Relaxed structures from a DFT study of S substituting for Al at the coincidence interface of Al3Sc(111) with Ti(0001)

They can include metastable forms and reference structures, such as a clean host or a free molecule. Learned potentials proposed many of the starting structures, and made any amorphous part.

A periodic cell (Al53SSc18Ti48), relaxed in r2SCAN with the first 24 atoms held:
120
Lattice="8.6688 5.0049 0 -8.6688 5.0049 0 -2.8896 1.6683 23.6332" pbc="T T T"
Ti -2.883 1.686 19.965
Ti -1.45 4.169 19.965
Ti -8.686 6.691 19.965
Ti -5.773 6.691 19.965
Ti -2.906 6.691 19.965
Ti 0.006 6.691 19.965
Ti 2.873 6.691 19.965
Ti -4.34 9.174 19.965
Ti 1.44 9.174 19.965
Ti -4.34 4.182 20.167
Ti 1.44 4.182 20.167
Ti -1.45 9.187 20.167
Al -2.848 3.321 22.355
Al -0.052 3.321 22.355
Al -10.119 5.904 22.355
Al -4.34 5.904 22.355
Al 1.44 5.904 22.355
Al -5.738 8.326 22.355
Al -2.941 8.326 22.355
Al 0.041 8.326 22.355
Al 2.838 8.326 22.355
Sc -7.229 5.851 22.47
Sc -1.45 5.851 22.47
Sc 4.329 5.851 22.47
Sc -1.444 2.509 1.146
Al 1.445 2.487 1.114
Al -8.652 5.022 1.116
Al -5.794 5.023 1.118
Al -2.874 5.023 1.119
Al -0.02 5.026 1.115
Al 2.909 5.025 1.115
Al 5.764 5.022 1.119
Sc -4.334 7.515 1.145
Al -1.445 7.495 1.117
Sc 1.446 7.516 1.146
Al 4.336 7.495 1.115
Al -1.442 0.838 3.504
Al -5.772 3.347 3.505
Al -2.883 3.343 3.509
Al -0.002 3.34 3.504
Al 2.901 3.339 3.505
Sc -7.22 5.841 3.482
Sc -1.443 5.848 3.482
Sc 4.343 5.848 3.481
Al -4.329 5.851 3.509
Al 1.45 5.853 3.504
Al -2.889 8.345 3.51
Al 0.006 8.347 3.509
Sc 1.439 4.186 5.847
Al -2.879 1.671 5.872
Al 0.01 1.67 5.862
Al -7.212 4.176 5.872
Sc -4.326 4.174 5.887
Al -1.443 4.176 5.859
Al 4.346 4.164 5.857
Al -5.758 6.683 5.856
Al -2.886 6.682 5.873
Al 0.005 6.686 5.859
Al 2.903 6.679 5.862
Sc -1.433 9.183 5.887
Al 1.447 2.511 8.149
Al 2.898 5.017 8.147
Sc -1.416 2.507 8.229
Al -2.894 4.985 8.248
Al 0.014 5.007 8.235
Al -1.42 7.541 8.25
Sc 1.466 7.5 8.229
Al -4.32 2.517 8.28
Al -8.661 5.004 8.279
Al -5.749 5.007 8.27
Al 5.804 4.995 8.27
Sc -4.329 7.517 8.29
Sc -1.443 5.848 10.536
Al -4.271 5.674 10.627
Sc 4.235 5.664 10.552
Sc -7.114 6.028 10.551
Al -2.705 8.386 10.628
Al -5.74 3.343 10.667
Al -2.962 3.29 10.669
Al -0.064 3.412 10.671
Al 7.246 5.817 10.665
Al 1.356 5.872 10.671
Al 0.013 8.443 10.67
S 2.522 3.558 11.237
Ti -4.38 7.543 12.618
Ti -1.443 2.521 12.887
Ti 1.436 7.506 12.89
Ti -8.673 5.038 13.036
Ti -5.756 5 13.039
Ti -2.905 4.982 13.042
Ti -1.424 7.546 13.043
Ti 4.313 7.508 13.036
Ti -2.866 10.003 13.038
Ti -0.037 5.034 13.077
Ti 2.831 5.069 13.157
Ti -7.306 7.54 13.154
Ti -5.742 6.711 15.239
Ti -2.95 6.717 15.19
Ti -4.336 9.137 15.24
Ti -2.909 1.688 15.266
Ti -7.244 4.188 15.266
Ti -1.463 4.162 15.291
Ti -8.733 6.681 15.32
Ti 0.005 6.706 15.292
Ti 2.859 6.74 15.32
Ti -4.346 4.178 15.385
Ti 1.401 4.205 15.416
Ti -1.448 9.198 15.386
Ti -1.465 2.515 17.643
Ti -4.34 7.517 17.609
Ti 1.431 7.529 17.645
Ti -5.768 5.005 17.742
Ti -2.925 5.016 17.744
Ti -1.467 7.546 17.744
Ti -2.877 10.011 17.742
Ti -4.336 2.556 17.756
Ti 0.023 4.999 17.763
Ti 2.863 5 17.757
Ti -7.228 7.547 17.758
Ti -0.038 9.996 17.756

A periodic cell (Al53SSc18Ti48), relaxed in r2SCAN with the first 24 atoms held:
120
Lattice="8.6688 5.0049 0 -8.6688 5.0049 0 -2.8896 1.6683 23.6332" pbc="T T T"
Ti -2.883 1.686 19.965
Ti -1.45 4.169 19.965
Ti -8.686 6.691 19.965
Ti -5.773 6.691 19.965
Ti -2.906 6.691 19.965
Ti 0.006 6.691 19.965
Ti 2.873 6.691 19.965
Ti -4.34 9.174 19.965
Ti 1.44 9.174 19.965
Ti -4.34 4.182 20.167
Ti 1.44 4.182 20.167
Ti -1.45 9.187 20.167
Al -2.848 3.321 22.355
Al -0.052 3.321 22.355
Al -10.119 5.904 22.355
Al -4.34 5.904 22.355
Al 1.44 5.904 22.355
Al -5.738 8.326 22.355
Al -2.941 8.326 22.355
Al 0.041 8.326 22.355
Al 2.838 8.326 22.355
Sc -7.229 5.851 22.47
Sc -1.45 5.851 22.47
Sc 4.329 5.851 22.47
Sc -1.457 2.519 1.149
Al 1.435 2.501 1.124
Al -8.662 5.036 1.118
Al -5.808 5.033 1.121
Al -2.887 5.03 1.115
Al -0.024 5.029 1.121
Al 2.893 5.028 1.125
Al 5.749 5.031 1.122
Al -1.456 7.504 1.114
Sc 1.432 7.523 1.148
Al 4.319 7.498 1.118
Sc -4.347 7.524 1.15
Al -1.459 0.872 3.518
Al -2.921 3.35 3.494
Al -0.008 3.364 3.522
Al 2.86 3.364 3.535
Al 1.425 5.849 3.521
Sc -7.241 5.863 3.494
Al -4.36 5.87 3.517
Sc -1.47 5.863 3.478
Sc 4.315 5.857 3.495
Al 2.858 8.35 3.518
Al -2.92 8.363 3.517
Al -0.019 8.376 3.494
Al -1.528 4.186 5.786
Al -0.044 6.755 5.784
Al -2.904 1.692 5.888
Al -0.007 1.703 5.885
Al -7.243 4.188 5.889
Sc -4.365 4.178 5.881
Al 4.315 4.185 5.869
Al -5.793 6.698 5.869
Al -2.912 6.696 5.87
Al 2.865 6.679 5.884
Sc -1.459 9.214 5.88
Sc 1.375 4.223 6.012
S -0.126 5.081 8.028
Sc -1.369 2.644 8.229
Al -3.052 5.007 8.227
Sc 1.366 7.38 8.23
Sc -4.335 7.515 8.233
Al -1.52 7.66 8.227
Al -4.338 2.518 8.26
Al 1.503 2.459 8.296
Al -8.678 5.012 8.26
Al -5.807 4.967 8.26
Al 2.969 4.988 8.296
Al 5.804 5.058 8.259
Sc -1.312 5.768 10.327
Al -5.709 3.363 10.645
Al -2.877 3.374 10.646
Sc -7.2 5.821 10.566
Sc 4.367 5.836 10.566
Al 7.242 5.774 10.644
Al -0.021 8.318 10.646
Al 0.119 3.318 10.74
Al 2.886 3.345 10.694
Al -4.281 5.785 10.671
Al 1.527 5.753 10.741
Al -2.81 8.331 10.671
Ti -1.425 2.459 12.879
Ti -4.306 7.497 12.881
Ti 1.498 7.519 12.879
Ti -4.291 2.516 13.036
Ti -2.846 4.994 13.016
Ti 0.037 4.988 13.002
Ti -1.409 7.484 13.016
Ti 0.016 9.974 13.035
Ti -5.723 4.999 13.058
Ti 2.919 4.983 13.097
Ti -7.186 7.501 13.096
Ti -2.852 9.973 13.06
Ti -2.857 1.672 15.274
Ti -1.413 4.136 15.253
Ti -8.683 6.661 15.28
Ti -5.726 6.682 15.293
Ti -2.883 6.677 15.259
Ti 0.051 6.673 15.253
Ti 2.9 6.704 15.281
Ti -4.308 9.134 15.293
Ti 1.464 9.155 15.272
Ti -4.297 4.168 15.365
Ti 1.451 4.175 15.381
Ti -1.416 9.157 15.365
Ti -1.439 2.507 17.637
Ti -4.323 7.505 17.646
Ti 1.447 7.508 17.638
Ti -4.327 2.534 17.747
Ti -5.746 4.988 17.746
Ti -2.907 4.993 17.741
Ti 0.029 4.994 17.744
Ti 2.87 4.994 17.748
Ti -7.22 7.54 17.749
Ti -1.439 7.539 17.741
Ti -2.853 9.998 17.747
Ti -0.018 9.996 17.745

A slab (Al53SSc18Ti48, net moment 11.4 μB), relaxed in r2SCAN with the first 24 atoms held:
120
Lattice="8.6688 5.0049 0 -8.6688 5.0049 0 0 0 34.34" pbc="T T F"
Ti -2.883 1.686 13.433
Ti -0.016 1.686 13.433
Ti 2.897 1.686 13.433
Ti -1.449 4.169 13.433
Ti 4.33 4.169 13.433
Ti -2.906 6.691 13.433
Ti 0.007 6.691 13.433
Ti 2.873 6.691 13.433
Ti 1.44 9.174 13.433
Ti -4.339 4.182 13.634
Ti 1.44 4.182 13.634
Ti 7.22 4.182 13.634
Al -1.449 0.899 15.823
Al -2.848 3.321 15.823
Al -0.051 3.321 15.823
Al 2.932 3.321 15.823
Al 5.728 3.321 15.823
Al -4.339 5.904 15.823
Al 1.44 5.904 15.823
Al 0.042 8.326 15.823
Al 2.839 8.326 15.823
Sc 1.44 0.845 15.938
Sc -1.449 5.85 15.938
Sc 4.33 5.85 15.938
S 2.867 3.353 4.754
Ti -4.306 7.498 6.417
Ti -4.333 2.515 6.549
Ti -1.454 2.513 6.527
Ti 1.405 2.5 6.459
Ti -0.024 5.025 6.549
Ti 2.879 5.048 6.459
Ti 1.437 7.518 6.526
Ti -0.004 0.002 6.55
Ti -5.779 4.982 6.551
Ti -2.9 5.005 6.551
Ti 5.805 5.025 6.552
Ti -1.444 7.527 6.55
Ti -2.893 1.68 8.746
Ti 0.006 1.685 8.736
Ti 2.888 1.693 8.698
Ti -7.228 4.178 8.746
Ti -1.451 4.18 8.745
Ti 4.319 4.17 8.7
Ti -2.908 6.692 8.729
Ti -0.005 6.686 8.744
Ti 2.885 6.67 8.736
Ti -4.342 4.179 8.787
Ti 1.448 4.177 8.755
Ti 7.22 4.185 8.788
Ti -1.447 2.51 11.137
Ti 4.327 2.514 11.11
Ti 1.442 7.517 11.136
Ti 1.445 2.545 11.197
Ti -4.339 2.551 11.221
Ti -5.751 5.004 11.219
Ti -2.923 4.998 11.221
Ti 0.033 4.993 11.216
Ti 2.859 4.995 11.198
Ti 5.8 4.991 11.219
Ti 8.631 4.996 11.221
Ti -1.449 7.551 11.221
Al -2.877 1.692 18.22
Al -0.021 1.691 18.223
Al 2.902 1.692 18.222
Sc -4.338 4.183 18.248
Al -1.449 4.162 18.221
Al 4.329 4.161 18.221
Sc 7.22 4.183 18.247
Al -2.91 6.695 18.224
Al 0.012 6.696 18.222
Al 2.869 6.696 18.224
Al 1.44 9.166 18.219
Sc 1.439 4.183 18.254
Al -0.008 0.016 20.613
Al -4.342 2.522 20.614
Sc -1.45 2.52 20.588
Al 1.436 2.526 20.622
Sc 4.324 2.52 20.591
Al -5.787 5.021 20.611
Al -2.899 5.019 20.619
Al -0.004 5.02 20.624
Al 2.876 5.02 20.624
Al 5.772 5.023 20.611
Al -1.45 7.529 20.618
Sc 1.438 7.522 20.589
Sc 1.435 0.85 22.977
Al -1.452 0.856 22.97
Al -5.79 3.353 22.969
Al -2.885 3.352 22.983
Al -0.002 3.363 22.988
Al 2.878 3.359 22.997
Al 5.771 3.365 22.963
Al 1.435 5.85 22.989
Al -4.349 5.853 22.963
Sc -1.46 5.864 22.984
Sc 4.329 5.864 22.978
Al 0.003 8.353 22.984
Sc -4.354 4.185 25.293
Sc 7.216 4.204 25.295
Al -2.904 6.696 25.343
Al 0.002 1.694 25.37
Al 2.863 1.662 25.356
Al -7.233 4.227 25.394
Al -1.468 4.226 25.378
Sc 1.425 4.198 25.403
Al 4.34 4.223 25.357
Al -0.045 6.687 25.383
Al 2.881 6.683 25.369
Al 5.744 6.679 25.393
Sc 4.342 2.517 27.646
Al 1.496 2.345 27.73
Sc -1.407 2.558 27.684
Al 3.068 5.067 27.733
Sc 1.431 7.475 27.684
Al -5.789 4.992 27.833
Al -2.937 5.046 27.77
Al 5.799 5.046 27.828
Al -1.488 7.554 27.775
Al -4.306 2.521 27.854
Al -8.653 4.999 27.854

A slab (Al53SSc18Ti48, net moment 13.1 μB), relaxed in r2SCAN with the first 24 atoms held:
120
Lattice="8.6688 5.0049 0 -8.6688 5.0049 0 0 0 34.34" pbc="T T F"
Ti -2.883 1.686 13.433
Ti -0.016 1.686 13.433
Ti 2.897 1.686 13.433
Ti -1.449 4.169 13.433
Ti 4.33 4.169 13.433
Ti -2.906 6.691 13.433
Ti 0.007 6.691 13.433
Ti 2.873 6.691 13.433
Ti 1.44 9.174 13.433
Ti -4.339 4.182 13.634
Ti 1.44 4.182 13.634
Ti 7.22 4.182 13.634
Al -1.449 0.899 15.823
Al -2.848 3.321 15.823
Al -0.051 3.321 15.823
Al 2.932 3.321 15.823
Al 5.728 3.321 15.823
Al -4.339 5.904 15.823
Al 1.44 5.904 15.823
Al 0.042 8.326 15.823
Al 2.839 8.326 15.823
Sc 1.44 0.845 15.938
Sc -1.449 5.85 15.938
Sc 4.33 5.85 15.938
Ti -0.008 0.007 6.525
Ti -4.339 2.518 6.524
Ti -1.449 2.512 6.497
Ti 1.441 2.518 6.524
Ti 4.33 2.512 6.497
Ti -5.779 5.013 6.525
Ti -2.898 5.012 6.525
Ti 0 5.013 6.525
Ti 2.881 5.012 6.524
Ti 5.779 5.013 6.525
Ti -1.449 7.523 6.524
Ti 1.441 7.517 6.497
Ti -2.892 1.681 8.725
Ti -0.006 1.68 8.725
Ti 2.887 1.681 8.725
Ti -7.229 4.179 8.726
Ti -1.449 4.179 8.726
Ti 4.33 4.179 8.726
Ti -2.895 6.685 8.725
Ti -0.003 6.686 8.725
Ti 2.884 6.685 8.725
Ti -4.339 4.182 8.771
Ti 1.44 4.182 8.771
Ti 7.219 4.182 8.771
Ti -1.449 2.512 11.129
Ti 4.331 2.512 11.129
Ti 1.441 7.517 11.129
Ti -4.338 2.548 11.215
Ti 1.441 2.548 11.215
Ti -5.752 4.996 11.216
Ti -2.925 4.996 11.215
Ti 0.027 4.997 11.216
Ti 2.854 4.996 11.216
Ti 5.807 4.996 11.215
Ti 8.634 4.996 11.215
Ti -1.449 7.553 11.215
Al -2.879 1.691 18.221
Al -0.02 1.691 18.224
Al 2.899 1.692 18.223
Sc -4.339 4.183 18.248
Al -1.449 4.16 18.219
Al 4.327 4.163 18.222
Sc 7.22 4.183 18.247
Al -2.915 6.698 18.221
Al 0.014 6.697 18.219
Al 2.869 6.695 18.223
Al 1.44 9.168 18.22
Sc 1.44 4.183 18.254
Al -0.007 0.02 20.612
Al -4.345 2.517 20.613
Sc -1.453 2.516 20.588
Al 1.435 2.528 20.625
Sc 4.321 2.521 20.59
Al -5.789 5.023 20.614
Al -2.903 5.018 20.616
Al 0 5.017 20.62
Al 2.873 5.018 20.625
Al 5.768 5.022 20.615
Al -1.452 7.53 20.615
Sc 1.439 7.524 20.588
Al -1.453 0.859 22.982
Sc 1.434 0.852 22.983
Al -5.793 3.35 22.98
Al -2.893 3.351 22.982
Al -0.001 3.362 22.979
Al 2.871 3.362 23.007
Al 5.766 3.36 22.968
Al 1.435 5.847 22.978
Al -4.349 5.857 22.967
Sc -1.459 5.861 22.961
Sc 4.326 5.861 22.983
Al 0 8.357 22.984
Sc -4.353 4.191 25.302
Al -1.489 4.194 25.318
Sc 7.21 4.201 25.306
Al -2.874 6.679 25.332
Al -0.027 6.723 25.322
Al 0.024 1.682 25.383
Al 2.874 1.686 25.356
Al -7.227 4.223 25.422
Sc 1.387 4.219 25.438
Al 4.324 4.2 25.357
Al 2.903 6.671 25.384
Al 5.748 6.674 25.421
Sc -4.229 7.466 27.634
Sc -1.306 2.622 27.692
Sc 1.426 7.356 27.693
Al 1.626 2.34 27.812
Al -2.908 5.01 27.788
Al 3.136 4.955 27.815
Al -1.444 7.549 27.794
Al -5.748 4.911 27.881
Al -8.588 5.013 27.871
Al 5.891 5.049 27.88
Al 4.383 7.462 27.873
S 0.736 4.596 28.104
